Relaxed point defects in CdAs2 (I4122)

Each is one defect in a periodic cell, named by the atoms that it adds and removes. Nearby atoms may have rearranged, and its site needn't be the most stable one. Unless it was free, the lattice is the bulk crystal's, which may come from another functional.

One As vacancy (As31Cd16, charge +1), relaxed in r2SCAN+rVV10:
47
Lattice="-7.9814 7.9814 0 -7.9814 -7.9814 0 -7.9814 0 9.3786" pbc="T T T"
Cd -7.952 7.908 0.019
As -3.489 -1.969 0.549
As -11.472 -2.027 0.619
As -4.487 1.994 0.584
Cd -7.947 -3.916 1.148
Cd -7.947 3.993 1.195
As -13.782 0.975 1.343
As -9.962 -0.452 1.705
As -5.979 0.465 1.76
As -9.947 7.499 1.781
Cd -11.951 -4.06 2.362
Cd -12.264 4.498 2.522
As -15.467 1.961 2.836
As -8.494 -1.973 2.928
As -7.493 1.992 2.934
As -16.442 -2.027 2.954
Cd -11.909 0.157 3.408
Cd -3.985 0.016 3.522
As -13.962 -4.462 4.109
As -10.007 -3.492 4.1
As -14.046 3.461 4.133
As -9.972 4.414 4.104
Cd -15.931 0 4.651
Cd -8.059 0.025 4.676
As -12.472 -5.989 5.292
As -11.555 -1.997 5.274
As -12.472 1.996 5.257
As -11.465 5.985 5.274
Cd -15.929 -3.991 5.895
Cd -16.042 3.962 5.871
As -10.007 -0.501 6.446
As -17.952 -0.428 6.446
As -13.961 0.468 6.438
As -6.064 0.528 6.416
Cd -11.965 3.973 7.025
Cd -11.907 -4.148 7.138
As -16.435 -1.965 7.594
As -15.473 1.996 7.614
As -16.477 5.961 7.62
As -15.467 -5.95 7.713
Cd -20.245 -0.51 8.026
Cd -11.95 0.067 8.184
As -17.925 -3.508 8.765
As -13.961 3.525 8.788
As -17.943 4.437 8.843
As -13.779 -4.969 9.208
Cd -15.93 -0.003 9.354

One As vacancy (As31Cd16, charge -1), loosely relaxed in r2SCAN+rVV10:
47
Lattice="-7.9814 7.9814 0 -7.9814 -7.9814 0 -7.9814 0 9.3786" pbc="T T T"
Cd -8.027 -0.02 0.02
Cd -15.703 -0.251 0.126
As -11.446 -2.03 0.607
As -3.459 -1.962 0.563
As -4.468 1.995 0.584
Cd -7.721 -3.742 1.042
Cd -8.026 4.008 1.15
As -13.736 0.774 1.544
As -10.031 -0.429 1.787
As -5.972 0.466 1.751
As -9.912 7.501 1.774
Cd -11.976 -4.025 2.359
Cd -12.236 4.392 2.458
As -15.463 2.008 2.8
As -8.483 -1.964 2.91
As -7.494 1.995 2.903
As -16.404 -2.017 2.973
Cd -12.397 -0.321 3.446
Cd -3.935 0.083 3.534
As -13.955 -4.491 4.12
As -9.951 -3.524 4.077
As -14.004 3.439 4.134
As -9.977 4.442 4.104
Cd -15.98 0.105 4.617
Cd -8.026 0.038 4.665
As -12.404 1.952 5.228
As -12.403 -5.945 5.321
As -11.448 -1.996 5.274
As -11.498 5.985 5.274
Cd -15.981 -4.097 5.931
Cd -16.007 3.95 5.882
As -17.958 -0.454 6.444
As -13.954 0.497 6.429
As -6.024 0.551 6.413
As -9.951 -0.467 6.47
Cd -11.917 3.907 7.015
Cd -12.393 -3.673 7.102
As -16.403 -1.975 7.574
As -15.476 1.993 7.643
As -16.467 5.952 7.639
As -15.463 -6 7.747
Cd -20.219 -0.406 8.088
Cd -11.974 0.03 8.189
As -17.896 -3.507 8.776
As -13.955 3.523 8.796
As -18.012 4.414 8.761
As -13.736 -4.765 9

One interstitial Cd atom (As32Cd17, charge -2), relaxed in r2SCAN+rVV10:
49
Lattice="-7.9814 7.9814 0 -7.9814 -7.9814 0 -7.9814 0 9.3786" pbc="T T T"
As -12.515 2.031 0.533
As -11.521 -1.997 0.586
As -3.562 -1.994 0.584
As -4.535 1.959 0.641
Cd -7.902 -3.822 1.247
Cd -8.077 3.866 1.178
As -10.009 -0.395 1.7
As -13.997 0.477 1.709
As -6.05 0.391 1.771
As -9.99 7.464 1.787
Cd -12.043 -3.963 2.345
Cd -11.91 3.938 2.314
As -8.517 -1.898 2.942
As -7.596 1.916 2.942
As -15.522 1.96 2.905
As -8.462 5.903 2.919
Cd -12.025 -0.027 3.456
Cd -4 -0.005 3.527
As -14.001 -4.53 4.041
As -9.983 -3.51 4.068
As -13.922 3.439 4.077
As -9.976 4.386 4.096
Cd -15.948 -0.027 4.7
Cd -6.543 -1.574 4.88
As -12.465 -5.99 5.275
As -11.493 -1.955 5.263
As -12.309 1.994 5.277
Cd -9.097 2.004 5.281
As -11.493 5.944 5.289
Cd -14.518 -2.423 5.668
Cd -15.953 4.009 5.853
As -13.998 -7.449 6.512
As -17.961 -0.486 6.484
As -9.97 -0.396 6.451
As -13.921 0.549 6.477
Cd -11.98 -3.991 7.023
Cd -12.031 4.017 7.095
As -15.575 -5.916 7.61
As -16.498 -2.103 7.606
As -8.46 -1.916 7.632
As -15.524 2.024 7.647
Cd -20.019 -0.029 8.208
Cd -11.899 0.061 8.234
As -14.033 -4.388 8.779
As -17.994 -3.601 8.85
As -14.001 3.51 8.844
As -17.972 4.508 8.764
Cd -15.875 -0.186 9.303
Cd -16.054 -7.865 9.376

One interstitial Cd atom (As32Cd17, charge -1, atomic moments summing to 0.5 μB), relaxed in r2SCAN+rVV10:
49
Lattice="-7.9814 7.9814 0 -7.9814 -7.9814 0 -7.9814 0 9.3786" pbc="T T T"
Cd -8.044 -7.897 0.003
As -12.508 2.024 0.529
As -11.495 -1.996 0.59
As -3.557 -1.996 0.583
As -4.524 1.966 0.645
Cd -7.924 -3.88 1.215
Cd -8.052 3.895 1.172
As -9.988 -0.407 1.728
As -13.985 0.474 1.717
As -6.042 0.42 1.807
As -9.989 7.463 1.781
Cd -12.033 -3.955 2.338
Cd -11.933 3.947 2.297
As -8.506 -1.946 2.931
As -7.589 1.948 2.948
As -15.507 1.968 2.907
As -8.471 5.905 2.94
Cd -12.016 -0.014 3.461
Cd -3.974 -0.003 3.532
As -13.968 -4.526 4.054
As -9.99 -3.519 4.078
As -13.93 3.462 4.08
As -10.007 4.392 4.087
Cd -15.965 -0.007 4.69
Cd -6.612 -1.521 4.873
As -12.428 -5.988 5.274
As -11.499 -1.955 5.254
As -12.342 1.998 5.277
Cd -9.106 1.999 5.276
As -11.501 5.944 5.299
Cd -14.583 -2.464 5.677
Cd -15.97 3.986 5.859
As -13.959 -7.454 6.499
As -17.968 -0.48 6.474
As -10.004 -0.4 6.461
As -13.932 0.534 6.471
Cd -11.957 -3.991 7.017
Cd -12.021 4.006 7.097
As -15.568 -5.952 7.602
As -16.488 -2.059 7.62
As -8.471 -1.919 7.606
As -15.513 2.02 7.651
Cd -20.005 -0.037 8.217
Cd -11.931 0.047 8.25
As -14.025 -4.416 8.74
As -17.975 -3.589 8.828
As -13.989 3.511 8.839
As -17.97 4.504 8.766
Cd -15.9 -0.126 9.333

One interstitial As atom (As33Cd16, charge +1), relaxed in r2SCAN+rVV10:
49
Lattice="-7.9814 7.9814 0 -7.9814 -7.9814 0 -7.9814 0 9.3786" pbc="T T T"
As -11.416 -2.037 0.618
As -3.525 -1.962 0.573
As -12.422 1.873 0.594
As -4.506 2.053 0.551
Cd -8.212 3.661 1.099
Cd -7.945 -4.011 1.161
As -14.505 -1.747 1.463
As -9.887 -0.495 1.726
As -2.057 -0.334 1.678
As -5.988 0.489 1.713
As -13.682 0.513 2.241
Cd -12.015 -4.003 2.343
Cd -11.954 3.988 2.287
As -8.456 -2.062 2.926
As -16.49 -1.656 3.021
As -7.507 1.943 2.968
As -15.478 1.982 2.964
Cd -3.997 0.041 3.475
Cd -11.491 0.191 3.725
As -9.842 4.47 3.98
As -13.972 -4.509 4.128
As -10.017 -3.558 4.065
As -13.915 3.529 4.096
Cd -7.964 -0.117 4.694
Cd -16.053 0.228 4.887
As -11.58 -2.068 5.227
As -11.416 5.967 5.162
As -12.461 -6.033 5.29
As -12.4 2.062 5.356
Cd -15.993 3.93 5.769
Cd -15.912 -3.974 5.876
As -10.015 -0.569 6.406
As -5.992 0.42 6.425
As -13.893 0.487 6.45
As -17.993 -0.5 6.496
Cd -12.023 -4.03 7.042
Cd -11.944 4.066 7.031
As -8.485 -2.084 7.489
As -15.492 -6.046 7.617
As -16.43 -2.001 7.602
As -15.456 2.009 7.569
Cd -20.069 -0.165 8.22
Cd -11.918 0.058 8.212
As -13.949 -4.59 8.845
As -17.909 -3.551 8.77
As -13.991 3.585 8.753
As -17.995 4.495 8.752
Cd -15.95 7.862 9.246
Cd -15.905 -0.004 9.315

One interstitial As atom (As33Cd16, charge +3), relaxed in r2SCAN+rVV10:
49
Lattice="-7.9814 7.9814 0 -7.9814 -7.9814 0 -7.9814 0 9.3786" pbc="T T T"
Cd -7.918 -0.076 0.015
Cd -8.406 -7.373 0.054
As -6.859 5.837 0.522
As -11.43 -1.974 0.599
As -3.507 -1.993 0.608
As -12.421 1.925 0.612
As -4.45 2.103 0.619
Cd -7.936 -3.942 1.202
Cd -8.655 3.249 1.237
As -5.92 0.501 1.718
As -2.021 -0.459 1.796
As -9.928 -0.442 1.794
As -13.913 0.417 1.858
Cd -11.989 3.983 2.343
Cd -11.964 -3.903 2.39
As -16.305 -1.867 2.832
As -15.477 1.998 2.949
As -8.437 -1.981 2.957
As -7.407 1.903 3.041
Cd -4.038 0 3.542
Cd -11.866 0.019 3.614
As -9.796 4.423 3.942
As -13.92 -4.454 4.112
As -9.961 -3.453 4.149
As -13.932 3.516 4.114
Cd -7.88 -0.118 4.768
Cd -15.954 0.118 4.772
As -11.365 5.931 5.13
As -12.396 -5.973 5.284
As -12.434 2.002 5.301
As -11.356 -1.905 5.45
Cd -15.879 -3.904 5.842
Cd -16.008 3.817 5.777
As -17.916 -0.524 6.422
As -13.89 -7.514 6.464
As -13.929 0.496 6.509
As -9.781 -0.437 6.678
Cd -11.821 3.995 6.949
Cd -12.101 -3.931 7.007
As -15.383 -5.923 7.561
As -16.418 -2.011 7.627
As -15.514 1.997 7.652
As -16.349 5.754 7.733
Cd -19.906 -0.023 8.193
Cd -11.952 0.051 8.272
As -13.904 3.575 8.678
As -17.919 -3.53 8.804
As -18.061 4.399 8.78
As -13.913 -4.486 8.867

One interstitial As atom (As33Cd16, charge -1), relaxed in r2SCAN+rVV10:
49
Lattice="-7.9814 7.9814 0 -7.9814 -7.9814 0 -7.9814 0 9.3786" pbc="T T T"
Cd -8.08 0.008 0.027
Cd -7.995 7.959 0.012
As -12.575 1.614 0.263
As -11.458 -2.166 0.546
As -3.559 -1.888 0.539
As -4.502 1.989 0.565
Cd -7.969 -4.116 1.089
Cd -8.049 4.039 1.173
As -9.914 -0.744 1.747
As -5.995 0.453 1.733
As -10.841 2.425 1.66
As -2.023 -0.429 1.773
As -13.998 0.333 1.779
Cd -11.965 -4.068 2.366
Cd -12.327 4.393 2.443
As -8.38 -2.194 2.929
As -15.474 1.947 2.896
As -7.488 2.008 2.883
As -8.526 5.99 2.949
Cd -11.677 0.461 3.404
Cd -4.021 -0.004 3.527
As -13.958 -4.485 4.102
As -10.01 -3.56 4.145
As -10.004 4.469 4.146
As -14.09 3.52 4.182
Cd -8.054 -0.022 4.531
Cd -15.983 -0.005 4.68
As -11.551 -1.912 5.148
As -12.471 -6.015 5.289
As -11.466 6.009 5.325
As -12.567 2.043 5.369
Cd -15.99 -3.995 5.833
Cd -16.045 4.016 5.953
As -10.026 -0.392 6.327
As -6.069 0.427 6.313
As -17.921 -0.445 6.503
As -14.055 0.505 6.485
Cd -11.988 -3.89 6.95
Cd -12.042 4.02 7.064
As -15.519 -6.021 7.569
As -16.413 -2.013 7.611
As -8.557 -1.891 7.561
As -15.568 2.014 7.692
Cd -20.155 -0.412 8.012
Cd -12.003 0.039 8.139
As -13.928 -4.56 8.739
As -17.914 -3.62 8.698
As -14.016 3.527 8.836
As -18.007 4.542 8.771

One interstitial As atom (As33Cd16, charge -3), relaxed in r2SCAN+rVV10:
49
Lattice="-7.9814 7.9814 0 -7.9814 -7.9814 0 -7.9814 0 9.3786" pbc="T T T"
Cd -15.762 -0.119 0.048
Cd -7.707 -0.178 0.062
As -4.246 2.044 0.407
As -3.537 -1.965 0.549
As -11.437 -2.048 0.582
As -12.331 1.977 0.751
Cd -7.912 -3.998 1.131
Cd -7.779 4.101 1.203
As -2.021 -0.34 1.622
As -9.845 -0.574 1.689
As -5.773 0.602 1.66
As -13.83 0.416 1.889
Cd -11.983 -4.031 2.335
Cd -12.062 4.139 2.397
As -8.526 6.097 2.838
As -15.465 1.97 2.882
As -7.588 2.014 2.899
As -8.369 -2.068 2.953
Cd -4.001 -0.036 3.479
Cd -11.499 0.271 3.598
As -13.963 -4.494 4.08
As -9.953 -3.562 4.098
As -14.046 3.52 4.119
As -10.093 4.653 4.093
Cd -15.995 -0.007 4.646
Cd -7.82 -0.119 4.739
As -9.488 2.147 4.672
As -12.414 -5.985 5.263
As -11.457 -2.006 5.266
As -12.626 1.946 5.311
As -11.619 6.144 5.41
Cd -15.904 -4.003 5.896
Cd -16.012 3.903 5.931
As -13.885 -7.476 6.535
As -9.865 -0.608 6.49
As -17.941 -0.391 6.492
As -14.097 0.419 6.503
Cd -11.796 3.849 6.944
Cd -11.869 -4.023 7.036
As -16.405 -1.978 7.56
As -16.429 5.848 7.741
As -15.396 -5.982 7.752
As -15.509 1.986 7.753
Cd -11.963 -0.04 8.093
Cd -19.901 0.018 8.31
As -17.893 -3.528 8.747
As -13.865 3.543 8.731
As -13.831 -4.517 8.869
As -17.979 4.366 8.937

One interstitial As atom (As33Cd16, charge +2, atomic moments summing to 0.6 μB), relaxed in r2SCAN+rVV10:
49
Lattice="-7.9814 7.9814 0 -7.9814 -7.9814 0 -7.9814 0 9.3786" pbc="T T T"
Cd -7.93 -0.036 0.037
Cd -8.223 -7.537 0.152
As -11.434 -1.969 0.603
As -3.488 -2.029 0.612
As -12.444 1.947 0.648
As -4.45 2.112 0.631
Cd -7.934 -3.978 1.236
Cd -8.2 3.874 1.352
As -5.95 0.551 1.734
As -9.93 -0.442 1.803
As -13.949 0.421 1.831
As -9.972 7.46 1.826
Cd -12.091 -3.832 2.393
Cd -11.919 3.952 2.372
As -8.454 -2 2.964
As -16.39 -1.931 3.031
As -15.446 1.991 2.987
As -7.483 1.972 3.007
Cd -4.004 0.05 3.525
Cd -11.907 -0.02 3.571
As -10.015 -3.477 4.099
As -13.904 3.519 4.124
As -9.946 4.516 4.139
As -13.968 -4.455 4.16
Cd -7.895 -0.094 4.734
Cd -15.993 0.084 4.791
As -12.433 -5.963 5.308
As -12.423 1.961 5.265
As -11.509 6.037 5.283
As -11.395 -1.936 5.426
Cd -16.063 3.73 5.687
Cd -15.93 -3.908 5.894
As -13.935 -7.5 6.471
As -17.969 -0.456 6.502
As -13.917 0.464 6.495
As -9.812 -0.459 6.63
Cd -11.632 3.894 6.887
Cd -12.059 -3.957 7.064
As -16.452 5.648 7.542
As -15.446 -5.949 7.608
As -15.52 1.972 7.615
As -16.446 -1.973 7.653
Cd -19.965 0.003 8.242
Cd -11.942 0.025 8.299
As -13.782 3.48 8.451
As -17.908 -3.518 8.842
As -18.023 4.327 8.848
As -13.946 -4.49 8.872
As -14.62 5.714 9.271

One interstitial As atom (As33Cd16, charge -2, atomic moments summing to 0.5 μB), relaxed in r2SCAN+rVV10:
49
Lattice="-7.9814 7.9814 0 -7.9814 -7.9814 0 -7.9814 0 9.3786" pbc="T T T"
Cd -7.937 0.058 0.086
As -3.56 -2.07 0.531
As -4.31 1.985 0.455
As -12.496 1.863 0.588
As -11.42 -1.93 0.67
Cd -7.692 4.098 1.033
Cd -7.893 -3.872 1.343
As -2.085 -0.523 1.724
As -14.021 0.343 1.747
As -5.845 0.519 1.682
As -9.929 -0.39 1.878
Cd -12.115 3.917 2.248
Cd -11.785 -4.054 2.251
As -7.325 2.072 2.789
As -8.526 5.902 2.846
As -15.569 1.865 2.905
As -8.373 -1.854 3.088
Cd -12.051 -0.128 3.52
Cd -4.036 -0.124 3.573
As -10.126 4.393 3.906
As -13.694 -4.527 3.99
As -9.874 -3.518 4.081
As -14.032 3.388 4.061
Cd -15.911 -0.197 4.683
Cd -8.298 0.5 4.73
As -12.521 1.881 5.208
As -12.394 -6.105 5.335
As -11.53 -2.146 5.267
As -11.505 5.863 5.289
Cd -15.147 -3.089 5.708
As -9.007 2.973 5.741
Cd -15.933 3.954 5.867
As -17.96 -0.551 6.436
As -10.036 -0.622 6.442
As -6.049 0.423 6.444
As -14.002 0.419 6.455
Cd -11.396 3.606 6.957
Cd -11.964 -4.107 7.09
As -16.481 5.897 7.629
As -15.497 -6.069 7.716
As -15.403 2.029 7.654
As -16.392 -1.899 7.766
Cd -20.008 -0.105 8.153
Cd -11.984 -0.083 8.161
As -13.743 3.54 8.622
As -13.99 -4.533 8.849
As -17.951 4.363 8.839
As -17.845 -3.439 8.966
Cd -8.084 -0.04 9.366

Cd in place of one As atom (As31Cd17, charge +1), relaxed in r2SCAN+rVV10:
48
Lattice="-7.9814 7.9814 0 -7.9814 -7.9814 0 -7.9814 0 9.3786" pbc="T T T"
As -3.445 -1.94 0.52
As -11.43 -2.058 0.645
Cd -12.96 2 0.583
As -4.459 1.993 0.582
Cd -7.937 -4.01 1.168
Cd -7.945 4.001 1.204
As -9.929 -0.465 1.729
As -5.962 0.461 1.735
As -9.932 7.521 1.771
As -13.993 0.087 1.93
Cd -11.924 -4.066 2.385
Cd -12.25 4.487 2.45
As -8.41 -1.987 2.899
As -15.476 1.86 2.865
As -7.465 1.985 2.925
As -8.484 5.952 2.971
Cd -11.839 0.032 3.541
Cd -3.972 0.026 3.504
As -13.942 -4.463 4.114
As -9.909 -3.503 4.081
As -13.996 3.395 4.078
As -10.035 4.426 4.081
Cd -16.005 -0.015 4.737
Cd -7.981 0.017 4.671
As -12.43 -5.979 5.282
As -11.426 -1.999 5.272
As -12.426 1.981 5.263
As -11.533 5.983 5.27
Cd -16.003 -3.982 5.807
Cd -15.961 3.965 5.87
As -13.94 0.465 6.427
As -13.998 -7.397 6.463
As -9.909 -0.495 6.462
As -18.019 -0.443 6.464
Cd -11.84 -4.029 7.002
Cd -11.953 3.96 7.038
As -16.463 -1.966 7.571
As -15.445 1.999 7.617
As -16.393 5.968 7.642
As -15.476 -5.859 7.675
Cd -20.236 -0.505 8.095
Cd -11.922 0.069 8.159
As -14 -4.079 8.606
As -17.914 -3.533 8.77
As -13.944 3.524 8.807
As -17.911 4.446 8.813
Cd -15.926 -0.017 9.339
Cd -23.898 0.01 9.375

Cd in place of one As atom (As31Cd17, charge +3), relaxed in r2SCAN+rVV10:
48
Lattice="-7.9814 7.9814 0 -7.9814 -7.9814 0 -7.9814 0 9.3786" pbc="T T T"
Cd -7.974 7.898 0.023
As -11.584 -1.976 0.574
As -3.584 -2.011 0.602
Cd -9.23 2.01 0.601
As -4.5 1.995 0.586
Cd -7.997 -3.914 1.153
Cd -7.451 4.497 1.235
As -13.822 0.992 1.336
As -2.036 -0.486 1.737
As -10.118 -0.397 1.717
As -5.97 0.493 1.817
Cd -11.938 -4.061 2.344
Cd -12.318 4.45 2.574
As -15.515 1.967 2.832
As -8.526 -1.879 2.862
As -7.575 1.991 2.901
As -16.533 -1.967 3.004
Cd -3.952 0.032 3.55
Cd -11.996 0.128 3.499
As -14.035 -4.413 4.043
As -10.025 -3.434 4.047
As -10.008 4.396 4.089
As -14.106 3.443 4.168
Cd -8.129 0.035 4.7
Cd -15.992 0.072 4.674
As -12.549 -5.961 5.234
As -11.58 -1.998 5.282
As -12.552 1.974 5.317
As -11.489 5.989 5.272
Cd -16 -4.066 5.876
Cd -16.117 3.942 5.851
As -6.124 0.55 6.378
As -10.018 -0.562 6.508
As -17.989 -0.408 6.463
As -14.031 0.42 6.509
Cd -11.941 3.97 6.997
Cd -12.031 -4.117 7.072
As -16.528 -2.024 7.547
As -15.531 -5.965 7.707
As -15.556 1.993 7.655
As -16.506 5.86 7.693
Cd -20.303 -0.456 7.975
Cd -11.93 0.072 8.207
As -13.952 3.496 8.732
As -18.01 -3.49 8.812
As -18.101 4.379 8.829
As -13.848 -4.962 9.193
Cd -15.451 -0.491 9.318

Cd in place of one As atom (As31Cd17, charge +5), relaxed in r2SCAN+rVV10:
48
Lattice="-7.9814 7.9814 0 -7.9814 -7.9814 0 -7.9814 0 9.3786" pbc="T T T"
As -11.619 -2.028 0.559
As -3.607 -1.963 0.611
Cd -9.21 2.009 0.59
As -4.616 1.995 0.586
Cd -7.991 -3.898 1.192
As -13.814 0.978 1.246
Cd -7.456 4.521 1.224
As -10.146 -0.423 1.657
As -2.052 -0.439 1.732
As -6.019 0.468 1.851
Cd -11.903 -4.111 2.325
Cd -12.307 4.485 2.58
As -15.427 1.877 2.825
As -8.584 -1.875 2.88
As -7.638 1.964 2.924
As -8.587 6.027 2.974
Cd -11.887 0.146 3.548
Cd -3.945 0.038 3.554
As -14.051 -4.457 4.018
As -10.057 -3.434 4.057
As -14.096 3.425 4.136
As -10.014 4.406 4.076
Cd -15.91 -0.074 4.709
Cd -8.112 0.007 4.736
As -12.549 -5.964 5.233
As -11.608 -2.002 5.292
As -12.562 1.971 5.327
As -11.504 5.977 5.272
Cd -15.921 -3.917 5.841
Cd -16.091 3.984 5.81
As -6.113 0.568 6.405
As -10.043 -0.56 6.498
As -17.997 -0.436 6.466
As -14.051 0.45 6.543
Cd -11.922 -4.142 7.045
Cd -11.92 3.944 7.003
As -16.58 -2.05 7.592
As -15.623 2.019 7.625
As -15.42 -5.872 7.741
As -16.532 5.87 7.675
Cd -20.288 -0.496 7.956
Cd -11.894 0.121 8.224
As -14.005 3.517 8.697
As -18.031 -3.559 8.842
As -18.103 4.42 8.875
As -13.796 -4.892 9.255
Cd -15.44 -0.519 9.318
Cd -8.028 -0.068 9.351

Cd in place of one As atom (As31Cd17, charge -1), relaxed in r2SCAN+rVV10:
48
Lattice="-7.9814 7.9814 0 -7.9814 -7.9814 0 -7.9814 0 9.3786" pbc="T T T"
As -3.546 -2.035 0.633
As -4.477 1.995 0.561
As -11.425 -2.076 0.653
Cd -12.575 1.928 0.777
Cd -7.831 -3.997 1.101
Cd -8.07 4.014 1.201
As -9.896 -0.504 1.724
As -5.99 0.487 1.745
As -2.009 -0.482 1.752
As -14.068 0.015 1.831
Cd -11.905 -4.1 2.377
Cd -11.61 3.769 2.415
As -15.397 1.901 2.843
As -8.398 -2.048 2.892
As -7.513 2.007 2.915
As -16.443 -1.948 2.987
Cd -11.803 0.323 3.382
Cd -3.987 0.016 3.497
As -13.914 3.505 4.034
As -13.956 -4.476 4.095
As -9.94 -3.514 4.094
As -9.945 4.557 4.258
Cd -8.034 -0.008 4.627
Cd -16.107 0.141 4.745
As -11.477 -1.919 5.145
As -12.448 -5.992 5.275
As -12.462 2.026 5.322
As -11.535 6.056 5.332
Cd -15.856 4.036 5.82
Cd -15.867 -3.9 5.898
As -9.982 -0.452 6.413
As -13.978 0.496 6.447
As -6.052 0.513 6.382
As -18.047 -0.364 6.574
Cd -12.006 -3.862 6.926
Cd -11.992 4.024 7.074
As -15.558 -5.971 7.57
As -8.501 -1.993 7.597
As -16.472 -1.919 7.605
As -15.482 2.039 7.627
Cd -20.355 -0.422 8.219
Cd -12.03 -0.101 8.214
As -13.958 -4.446 8.614
As -17.903 -3.529 8.774
As -13.978 3.551 8.84
As -17.995 4.465 8.766
Cd -15.932 0.033 9.342
Cd -8.015 0.02 9.345

Cd in place of one As atom (As31Cd17, charge -3), loosely relaxed in r2SCAN+rVV10:
48
Lattice="-7.9814 7.9814 0 -7.9814 -7.9814 0 -7.9814 0 9.3786" pbc="T T T"
Cd -8.036 -0.005 0.018
Cd -15.759 -0.175 0.086
As -11.476 -2.037 0.513
Cd -11.545 1.995 0.585
As -4.448 1.996 0.586
As -3.493 -1.954 0.661
Cd -7.78 -3.815 1.086
Cd -8.032 4 1.154
As -13.867 0.72 1.648
As -5.962 0.461 1.739
As -10.042 -0.466 1.752
As -9.91 7.549 1.771
Cd -11.985 -3.941 2.328
Cd -11.916 3.939 2.407
As -16.378 -1.977 2.933
As -8.509 -2.02 2.919
As -7.488 1.989 2.894
As -15.484 2.095 2.926
Cd -12.318 -0.236 3.478
Cd -3.943 0.022 3.525
As -13.944 -4.495 4.098
As -9.959 -3.571 4.128
As -9.872 4.465 4.127
As -13.959 3.582 4.156
Cd -7.962 -0.025 4.639
Cd -15.933 0.099 4.623
As -12.434 -5.992 5.296
As -11.453 -1.995 5.276
As -12.433 2.002 5.255
As -11.417 5.987 5.274
Cd -15.934 -4.088 5.929
Cd -15.944 4.017 5.912
As -17.853 -0.473 6.424
As -9.959 -0.419 6.424
As -5.977 0.41 6.395
As -13.943 0.506 6.454
Cd -11.925 3.973 7.024
Cd -12.317 -3.752 7.075
As -15.484 -6.083 7.625
As -16.378 -2.011 7.619
As -8.51 -1.971 7.634
As -15.471 2.003 7.656
Cd -19.9 0.049 8.145
Cd -11.986 -0.05 8.224
As -17.893 -3.555 8.78
As -13.944 3.53 8.81
As -18.023 4.455 8.801
As -13.867 -4.709 8.904

Cd in place of one As atom (As31Cd17, charge +4, atomic moments summing to 0.5 μB), relaxed in r2SCAN+rVV10:
48
Lattice="-7.9814 7.9814 0 -7.9814 -7.9814 0 -7.9814 0 9.3786" pbc="T T T"
As -11.605 -2.005 0.568
As -3.6 -1.989 0.603
Cd -9.207 2.002 0.59
As -4.554 1.994 0.586
Cd -7.991 -3.902 1.176
Cd -7.457 4.508 1.224
As -13.815 0.995 1.288
As -2.045 -0.475 1.74
As -10.139 -0.405 1.683
As -5.994 0.481 1.833
Cd -11.914 -4.09 2.332
Cd -12.308 4.468 2.579
As -15.481 1.917 2.823
As -8.571 -1.877 2.872
As -7.606 1.977 2.915
As -8.565 6.012 2.989
Cd -11.928 0.141 3.537
Cd -3.944 0.036 3.554
As -14.044 -4.431 4.027
As -10.045 -3.441 4.057
As -14.106 3.427 4.143
As -10.014 4.401 4.089
Cd -15.938 -0.015 4.687
Cd -8.118 0.017 4.719
As -12.555 -5.963 5.231
As -11.596 -2.002 5.29
As -12.566 1.972 5.326
As -11.506 5.981 5.274
Cd -16.097 3.971 5.831
Cd -15.944 -3.971 5.859
As -6.124 0.566 6.399
As -10.034 -0.559 6.503
As -17.999 -0.419 6.456
As -14.046 0.43 6.529
Cd -11.917 3.946 7.002
Cd -11.973 -4.131 7.057
As -16.557 -2.027 7.568
As -15.59 2.008 7.636
As -15.485 -5.91 7.727
As -16.521 5.866 7.686
Cd -20.295 -0.48 7.963
Cd -11.909 0.098 8.218
As -13.977 3.504 8.715
As -18.018 -3.519 8.826
As -18.102 4.398 8.855
As -13.823 -4.92 9.219
Cd -15.43 -0.513 9.315
Cd -15.995 7.916 9.374

Cd in place of one As atom (As31Cd17, charge -2, atomic moments summing to 0.5 μB), loosely relaxed in r2SCAN+rVV10:
48
Lattice="-7.9814 7.9814 0 -7.9814 -7.9814 0 -7.9814 0 9.3786" pbc="T T T"
Cd -8.022 -0.013 0.027
Cd -15.758 -0.179 0.085
As -11.481 -2.018 0.557
As -3.5 -1.971 0.617
Cd -11.561 1.997 0.581
As -4.445 1.997 0.586
Cd -7.779 -3.811 1.089
Cd -8.023 4.005 1.145
As -5.961 0.475 1.749
As -13.871 0.637 1.684
As -10.017 -0.464 1.778
As -9.922 7.501 1.768
Cd -11.965 -3.97 2.343
Cd -11.972 4.031 2.416
As -16.388 -2.001 2.948
As -8.474 -2.016 2.928
As -15.489 2.041 2.884
As -7.491 1.999 2.898
Cd -12.304 -0.261 3.503
Cd -3.936 0.036 3.522
As -13.943 -4.489 4.102
As -9.934 -3.565 4.115
As -13.966 3.513 4.14
As -9.919 4.472 4.134
Cd -7.955 -0.012 4.641
Cd -15.936 0.079 4.627
As -12.416 -5.971 5.293
As -11.409 -1.995 5.276
As -12.415 1.981 5.259
As -11.474 5.986 5.276
Cd -15.938 -4.069 5.924
Cd -15.936 4.004 5.91
As -17.9 -0.481 6.417
As -9.935 -0.425 6.437
As -13.944 0.499 6.449
As -5.984 0.477 6.411
Cd -12.304 -3.73 7.049
Cd -11.919 3.956 7.029
As -16.389 -1.99 7.605
As -8.473 -1.973 7.623
As -15.488 -6.031 7.667
As -15.474 1.992 7.651
Cd -19.953 -0.041 8.135
Cd -11.964 -0.018 8.21
As -17.905 -3.511 8.784
As -13.944 3.517 8.802
As -17.998 4.458 8.773
As -13.873 -4.622 8.867
